Relaxed structures: Fm-3m ZrN(100) on Pm-3m LaAlO3(110)

6 cells of ZrN(100) on 3 of LaAlO3(110), with [011] along [1-11]; the film is strained by +0.9% and −4.8% in the plane and +0.7% along its normal. The learned potential PET-MAD placed the film on the substrate, for up to three pairs of terminations. DFT then relaxed up to 6 Å on each side of the interface, with the rest of the substrate held and the rest of the film rigid, and the same atoms of each slab alone.

The interface (21 Al, 21 La, 36 N, 63 O and 36 Zr atoms), relaxed in r2SCAN+rVV10:
177
Lattice="3.7748 5.3384 0 -7.5497 5.3384 0 0 0 44.8" pbc="T T F"
O -5.662 4.324 6.506
O -1.887 4.324 6.506
O 1.888 4.324 6.506
O 0.001 2.528 7.407
O -3.774 7.867 7.407
O 0.001 7.867 7.407
La -3.774 5.275 7.47
La 0.001 5.275 7.47
La -3.774 10.614 7.47
Al -1.886 2.825 7.58
Al 1.889 2.824 7.58
Al -1.886 8.163 7.58
O -5.661 6.617 8.715
O -1.886 6.617 8.715
O 1.889 6.617 8.715
O -1.887 3.895 9.032
O 1.887 3.895 9.032
O -1.887 9.234 9.032
O 0 0.019 10.19
La -0.002 2.647 10.216
Al -5.661 5.342 10.19
Al -1.886 5.342 10.19
Al 1.888 5.342 10.19
O -3.774 5.357 10.19
O 0 5.357 10.19
La -3.777 7.986 10.216
La -0.002 7.985 10.216
O -1.887 1.38 11.484
O -5.662 6.718 11.484
O -1.887 6.718 11.484
O -5.66 4.064 11.598
O -1.885 4.064 11.598
O 1.889 4.064 11.598
La 0 0 12.866
O -3.775 2.669 12.866
Al -1.887 2.669 12.866
O 0 2.669 12.866
Al 1.887 2.669 12.866
La -3.775 5.338 12.866
La 0 5.338 12.866
O -3.775 8.008 12.866
Al -1.887 8.008 12.866
O -1.887 1.335 14.201
O -5.662 4.004 14.201
O -1.887 4.004 14.201
O 1.887 4.004 14.201
O -5.662 6.673 14.201
O -1.887 6.673 14.201
O 0 0 15.535
La -3.775 2.669 15.535
La 0 2.669 15.535
Al -5.662 5.338 15.535
O -3.775 5.338 15.535
Al -1.887 5.338 15.535
O 0 5.338 15.535
Al 1.887 5.338 15.535
La -3.775 8.008 15.535
O -1.887 1.335 16.87
O -5.662 4.004 16.87
O -1.887 4.004 16.87
O 1.887 4.004 16.87
O -5.662 6.673 16.87
O -1.887 6.673 16.87
La 0 0 18.204
O -3.775 2.669 18.204
Al -1.887 2.669 18.204
O 0 2.669 18.204
Al 1.887 2.669 18.204
La -3.775 5.338 18.204
La 0 5.338 18.204
O -3.775 8.008 18.204
Al -1.887 8.008 18.204
O -1.893 4.026 19.526
O -5.679 4.056 19.489
O 1.904 4.051 19.489
O 1.852 6.687 19.549
O -5.644 6.724 19.589
O -1.869 6.697 19.601
La -3.751 7.978 20.811
O 0.011 0.093 20.867
La -0.04 2.678 20.876
Al -5.657 5.342 20.892
Al -1.894 5.316 20.947
O -0.012 5.269 20.928
Al 1.887 5.335 20.856
O -3.775 5.368 20.871
La 0.015 7.99 20.872
O 2.08 3.924 22.084
O -1.915 9.208 22.079
O -2.051 3.891 22.169
O 1.794 6.667 22.226
O -5.595 6.577 22.367
O -1.859 6.64 22.403
O 0.051 2.6 23.336
Al 1.9 2.741 23.434
La 3.673 5.385 23.518
La -3.757 5.257 23.626
Al -1.976 8.149 23.573
Al -1.737 2.794 23.684
La 0.157 5.514 23.675
O -3.795 7.744 23.914
O -0.14 8.009 24.027
O 1.71 4.039 24.634
O -5.843 4.385 24.55
O -1.738 4.485 24.614
Zr -3.42 2.713 26.481
N -6.245 6.773 26.546
Zr 1.041 3.637 26.632
N -3.743 4.971 26.601
N 0.623 5.838 26.62
Zr -0.943 1.013 26.699
Zr -5.934 4.543 26.653
Zr -1.555 5.327 26.672
Zr -4.024 7.243 26.721
N -1.836 7.621 26.652
N -1.188 3.17 26.84
N -4.313 9.447 26.792
N -3.415 2.74 28.849
N -0.897 0.967 28.939
N 0.995 3.638 28.925
N -5.927 4.524 28.946
N -1.534 5.409 28.927
N -4.025 7.193 28.933
Zr -1.216 3.182 29.022
Zr -3.736 4.958 28.975
Zr 0.661 5.861 28.977
Zr -6.241 6.75 28.967
Zr -1.822 7.637 28.979
Zr -4.343 9.429 29.012
Zr -0.894 0.965 31.278
Zr -3.411 2.744 31.278
N -1.209 3.189 31.278
Zr 0.993 3.634 31.278
Zr -5.928 4.524 31.278
N -3.726 4.969 31.278
Zr -1.523 5.414 31.278
N 0.678 5.859 31.278
N -6.242 6.748 31.278
Zr -4.04 7.193 31.278
N -1.838 7.638 31.278
N -4.355 9.418 31.278
N -0.894 0.965 33.585
N -3.411 2.744 33.585
Zr -1.209 3.189 33.585
N 0.993 3.634 33.585
N -5.928 4.524 33.585
Zr -3.726 4.969 33.585
N -1.523 5.414 33.585
Zr 0.678 5.859 33.585
Zr -6.242 6.748 33.585
N -4.04 7.193 33.585
Zr -1.838 7.638 33.585
Zr -4.355 9.418 33.585
Zr -0.896 0.963 35.873
Zr -3.413 2.743 35.873
N -1.209 3.187 35.906
Zr 0.991 3.632 35.873
Zr -5.929 4.522 35.873
N -3.726 4.967 35.906
Zr -1.526 5.412 35.873
N 0.678 5.856 35.906
N -6.242 6.746 35.906
Zr -4.042 7.191 35.873
N -1.838 7.636 35.906
N -4.355 9.415 35.906
Zr -1.21 3.188 38.076
Zr -3.727 4.968 38.076
Zr 0.677 5.857 38.076
Zr -6.243 6.747 38.076
Zr -1.839 7.637 38.076
Zr -4.356 9.416 38.076
N -0.895 0.964 38.288
N -3.411 2.743 38.288
N 0.993 3.633 38.288
N -5.928 4.523 38.288
N -1.524 5.413 38.288
N -4.04 7.192 38.288

The strained slab of Fm-3m ZrN(100) alone (36 N and 36 Zr atoms), relaxed in r2SCAN+rVV10:
72
Lattice="3.7748 5.3384 0 -7.5497 5.3384 0 0 0 25.6" pbc="T T F"
N -1.19 3.021 6.965
N -3.707 4.8 6.965
N 0.697 5.69 6.965
N -6.223 6.579 6.965
N -1.819 7.469 6.965
N -4.336 9.249 6.965
Zr -0.875 0.796 7.141
Zr -3.392 2.575 7.141
Zr 1.012 3.465 7.141
Zr -5.909 4.355 7.141
Zr -1.505 5.245 7.141
Zr -4.021 7.024 7.141
N -0.875 0.796 9.333
N -3.392 2.576 9.333
N 1.012 3.465 9.333
N -5.909 4.355 9.333
N -1.505 5.245 9.333
N -4.021 7.024 9.333
Zr -1.19 3.02 9.351
Zr -3.707 4.8 9.351
Zr 0.697 5.69 9.351
Zr -6.223 6.579 9.351
Zr -1.819 7.469 9.351
Zr -4.336 9.249 9.351
Zr -0.875 0.796 11.647
Zr -3.392 2.576 11.647
N -1.19 3.021 11.647
Zr 1.012 3.465 11.647
Zr -5.909 4.355 11.647
N -3.707 4.8 11.647
Zr -1.505 5.245 11.647
N 0.697 5.69 11.647
N -6.223 6.58 11.647
Zr -4.021 7.024 11.647
N -1.819 7.469 11.647
N -4.336 9.249 11.647
N -0.875 0.796 13.954
N -3.392 2.576 13.954
Zr -1.19 3.021 13.954
N 1.012 3.465 13.954
N -5.909 4.355 13.954
Zr -3.707 4.8 13.954
N -1.505 5.245 13.954
Zr 0.697 5.69 13.954
Zr -6.223 6.58 13.954
N -4.021 7.024 13.954
Zr -1.819 7.469 13.954
Zr -4.336 9.249 13.954
Zr -0.877 0.794 16.242
Zr -3.394 2.574 16.242
Zr 1.01 3.464 16.242
Zr -5.91 4.353 16.242
Zr -1.507 5.243 16.242
Zr -4.023 7.023 16.242
N -1.19 3.018 16.275
N -3.707 4.798 16.275
N 0.697 5.688 16.275
N -6.223 6.577 16.275
N -1.819 7.467 16.275
N -4.336 9.247 16.275
Zr -1.191 3.019 18.445
Zr -3.708 4.799 18.445
Zr 0.696 5.688 18.445
Zr -6.224 6.578 18.445
Zr -1.82 7.468 18.445
Zr -4.337 9.247 18.445
N -0.876 0.795 18.657
N -3.392 2.575 18.657
N 1.012 3.464 18.657
N -5.909 4.354 18.657
N -1.505 5.244 18.657
N -4.021 7.023 18.657
